Relaxed structures from a DFT study of the reaction Cl* + H* → HCl (ligand's removal by adsorbed hydrogen; following HCl → Cl* + H*) on bare Mo(110)

They can include metastable forms and reference structures, such as a clean host or a free molecule. Learned potentials proposed many of the starting structures, and made any amorphous part.

A slab (ClHMo64), relaxed in r2SCAN+rVV10 with the first 32 atoms held:
66
Lattice="10.8912 0 0 -3.6304 10.2683 0 0 0 22.5" pbc="T T F"
Mo 0.908 1.284 6
Mo 3.63 1.284 6
Mo 6.353 1.284 6
Mo 9.076 1.284 6
Mo 0 3.851 6
Mo 2.723 3.851 6
Mo 5.446 3.851 6
Mo 8.168 3.851 6
Mo -0.908 6.418 6
Mo 1.815 6.418 6
Mo 4.538 6.418 6
Mo 7.261 6.418 6
Mo -1.815 8.985 6
Mo 0.908 8.985 6
Mo 3.63 8.985 6
Mo 6.353 8.985 6
Mo 0 0 8.223
Mo 2.723 0 8.223
Mo 5.446 0 8.223
Mo 8.168 0 8.223
Mo -0.908 2.567 8.223
Mo 1.815 2.567 8.223
Mo 4.538 2.567 8.223
Mo 7.261 2.567 8.223
Mo -1.815 5.134 8.223
Mo 0.908 5.134 8.223
Mo 3.63 5.134 8.223
Mo 6.353 5.134 8.223
Mo -2.723 7.701 8.223
Mo 0 7.701 8.223
Mo 2.723 7.701 8.223
Mo 5.446 7.701 8.223
Mo 0.91 1.286 10.448
Mo 8.186 3.858 10.441
Mo 1.812 6.42 10.446
Mo 4.533 6.416 10.449
Mo 0.904 8.967 10.435
Mo 6.352 8.985 10.45
Mo 3.64 1.275 10.462
Mo 6.351 1.284 10.466
Mo 9.076 1.285 10.455
Mo 5.452 3.841 10.474
Mo 0 3.852 10.453
Mo 2.724 3.852 10.452
Mo -0.907 6.418 10.458
Mo 7.266 6.418 10.451
Mo -1.816 8.986 10.458
Mo 3.625 8.984 10.454
Mo 0.006 0.004 12.593
Mo 2.713 0.003 12.573
Mo 7.319 2.524 12.614
Mo 1.825 2.563 12.584
Mo 9.971 2.562 12.591
Mo 0.912 5.131 12.581
Mo 6.372 5.139 12.592
Mo 9.071 5.127 12.59
Mo 3.615 5.152 12.594
Mo -2.715 7.687 12.581
Mo 0.004 7.708 12.581
Mo 2.724 7.714 12.585
Mo 5.435 7.702 12.586
Mo 4.61 10.212 12.592
Mo 1.84 10.262 12.613
Mo 4.481 2.591 12.659
H 4.896 4.296 13.706
Cl 5.848 1.629 14.534

A slab (ClHMo64), relaxed in r2SCAN+rVV10 with the first 32 atoms held:
66
Lattice="10.8912 0 0 -3.6304 10.2683 0 0 0 22.5" pbc="T T F"
Mo 0.908 1.284 6
Mo 3.63 1.284 6
Mo 6.353 1.284 6
Mo 9.076 1.284 6
Mo 0 3.851 6
Mo 2.723 3.851 6
Mo 5.446 3.851 6
Mo 8.168 3.851 6
Mo -0.908 6.418 6
Mo 1.815 6.418 6
Mo 4.538 6.418 6
Mo 7.261 6.418 6
Mo -1.815 8.985 6
Mo 0.908 8.985 6
Mo 3.63 8.985 6
Mo 6.353 8.985 6
Mo 0 0 8.223
Mo 2.723 0 8.223
Mo 5.446 0 8.223
Mo 8.168 0 8.223
Mo -0.908 2.567 8.223
Mo 1.815 2.567 8.223
Mo 4.538 2.567 8.223
Mo 7.261 2.567 8.223
Mo -1.815 5.134 8.223
Mo 0.908 5.134 8.223
Mo 3.63 5.134 8.223
Mo 6.353 5.134 8.223
Mo -2.723 7.701 8.223
Mo 0 7.701 8.223
Mo 2.723 7.701 8.223
Mo 5.446 7.701 8.223
Mo 0.909 1.274 10.448
Mo 6.357 1.281 10.446
Mo 8.168 3.854 10.447
Mo -0.91 6.419 10.441
Mo 4.555 6.423 10.44
Mo -1.817 8.976 10.445
Mo 0.907 8.98 10.445
Mo 3.624 1.282 10.457
Mo 9.077 1.286 10.456
Mo 0.005 3.849 10.463
Mo 2.716 3.853 10.475
Mo 5.448 3.855 10.455
Mo 1.821 6.409 10.466
Mo 7.259 6.418 10.453
Mo 3.632 8.981 10.456
Mo 6.354 8.987 10.458
Mo -0.002 0.017 12.584
Mo 2.737 0.003 12.599
Mo 4.623 2.506 12.593
Mo 7.262 2.562 12.597
Mo 9.971 2.564 12.578
Mo -1.813 5.13 12.583
Mo 3.654 5.116 12.628
Mo 6.327 5.123 12.585
Mo 0.828 5.187 12.62
Mo -2.712 7.709 12.573
Mo 0.011 7.709 12.586
Mo 2.728 7.709 12.575
Mo 5.454 7.695 12.586
Mo 1.845 10.247 12.585
Mo 4.555 10.26 12.591
Mo 1.824 2.569 12.653
H 3.127 1.61 13.689
Cl 2.123 4.34 14.538

A slab (ClHMo64), relaxed in r2SCAN+rVV10 with the first 32 atoms held:
66
Lattice="10.8912 0 0 -3.6304 10.2683 0 0 0 22.5" pbc="T T F"
Mo 0.908 1.284 6
Mo 3.63 1.284 6
Mo 6.353 1.284 6
Mo 9.076 1.284 6
Mo 0 3.851 6
Mo 2.723 3.851 6
Mo 5.446 3.851 6
Mo 8.168 3.851 6
Mo -0.908 6.418 6
Mo 1.815 6.418 6
Mo 4.538 6.418 6
Mo 7.261 6.418 6
Mo -1.815 8.985 6
Mo 0.908 8.985 6
Mo 3.63 8.985 6
Mo 6.353 8.985 6
Mo 0 0 8.223
Mo 2.723 0 8.223
Mo 5.446 0 8.223
Mo 8.168 0 8.223
Mo -0.908 2.567 8.223
Mo 1.815 2.567 8.223
Mo 4.538 2.567 8.223
Mo 7.261 2.567 8.223
Mo -1.815 5.134 8.223
Mo 0.908 5.134 8.223
Mo 3.63 5.134 8.223
Mo 6.353 5.134 8.223
Mo -2.723 7.701 8.223
Mo 0 7.701 8.223
Mo 2.723 7.701 8.223
Mo 5.446 7.701 8.223
Mo 3.617 1.274 10.44
Mo 9.075 1.285 10.444
Mo -0.004 3.85 10.441
Mo 1.814 6.417 10.448
Mo 7.262 6.436 10.44
Mo 3.635 8.987 10.445
Mo 0.906 1.285 10.454
Mo 6.35 1.291 10.467
Mo 2.72 3.846 10.458
Mo 5.454 3.85 10.462
Mo 8.159 3.853 10.468
Mo -0.91 6.417 10.457
Mo 4.543 6.417 10.456
Mo -1.813 8.98 10.456
Mo 0.91 8.982 10.455
Mo 6.355 8.985 10.453
Mo 8.166 0.002 12.589
Mo 10.882 0.01 12.573
Mo 7.328 2.513 12.632
Mo -0.91 2.578 12.586
Mo 1.812 2.587 12.596
Mo 4.53 2.575 12.645
Mo -1.802 5.141 12.571
Mo 0.907 5.13 12.593
Mo 6.313 5.141 12.614
Mo 3.553 5.184 12.583
Mo -2.719 7.707 12.582
Mo 0 7.718 12.59
Mo 2.73 7.701 12.594
Mo 5.452 7.677 12.587
Mo 1.845 10.239 12.572
Mo -0.887 10.263 12.602
H 3.086 1.677 13.717
Cl 6.038 3.467 14.537

A slab (ClHMo64), relaxed in r2SCAN+rVV10 with the first 32 atoms held:
66
Lattice="10.8912 0 0 -3.6304 10.2683 0 0 0 22.5" pbc="T T F"
Mo 0.908 1.284 6
Mo 3.63 1.284 6
Mo 6.353 1.284 6
Mo 9.076 1.284 6
Mo 0 3.851 6
Mo 2.723 3.851 6
Mo 5.446 3.851 6
Mo 8.168 3.851 6
Mo -0.908 6.418 6
Mo 1.815 6.418 6
Mo 4.538 6.418 6
Mo 7.261 6.418 6
Mo -1.815 8.985 6
Mo 0.908 8.985 6
Mo 3.63 8.985 6
Mo 6.353 8.985 6
Mo 0 0 8.223
Mo 2.723 0 8.223
Mo 5.446 0 8.223
Mo 8.168 0 8.223
Mo -0.908 2.567 8.223
Mo 1.815 2.567 8.223
Mo 4.538 2.567 8.223
Mo 7.261 2.567 8.223
Mo -1.815 5.134 8.223
Mo 0.908 5.134 8.223
Mo 3.63 5.134 8.223
Mo 6.353 5.134 8.223
Mo -2.723 7.701 8.223
Mo 0 7.701 8.223
Mo 2.723 7.701 8.223
Mo 5.446 7.701 8.223
Mo 3.631 1.265 10.444
Mo 9.077 1.284 10.446
Mo -0.002 3.858 10.442
Mo 1.814 6.417 10.445
Mo 7.276 6.423 10.44
Mo 3.629 8.981 10.445
Mo 0.908 1.288 10.46
Mo 6.352 1.283 10.456
Mo 2.729 3.848 10.472
Mo 5.447 3.852 10.467
Mo 8.167 3.854 10.454
Mo -0.908 6.419 10.451
Mo 4.545 6.41 10.469
Mo -1.814 8.981 10.455
Mo 0.908 8.982 10.45
Mo 6.353 8.983 10.458
Mo 0.003 0.001 12.583
Mo 5.475 0 12.582
Mo 7.328 2.513 12.588
Mo -0.908 2.57 12.591
Mo 1.775 2.576 12.582
Mo 0.911 5.125 12.589
Mo 6.38 5.101 12.615
Mo 9.054 5.132 12.585
Mo 3.552 5.191 12.625
Mo -2.712 7.705 12.582
Mo 0.008 7.707 12.581
Mo 2.738 7.698 12.589
Mo 5.45 7.713 12.573
Mo -0.887 10.262 12.606
Mo 4.544 10.264 12.595
Mo 4.588 2.538 12.651
H 3.086 1.663 13.678
Cl 4.891 4.291 14.526
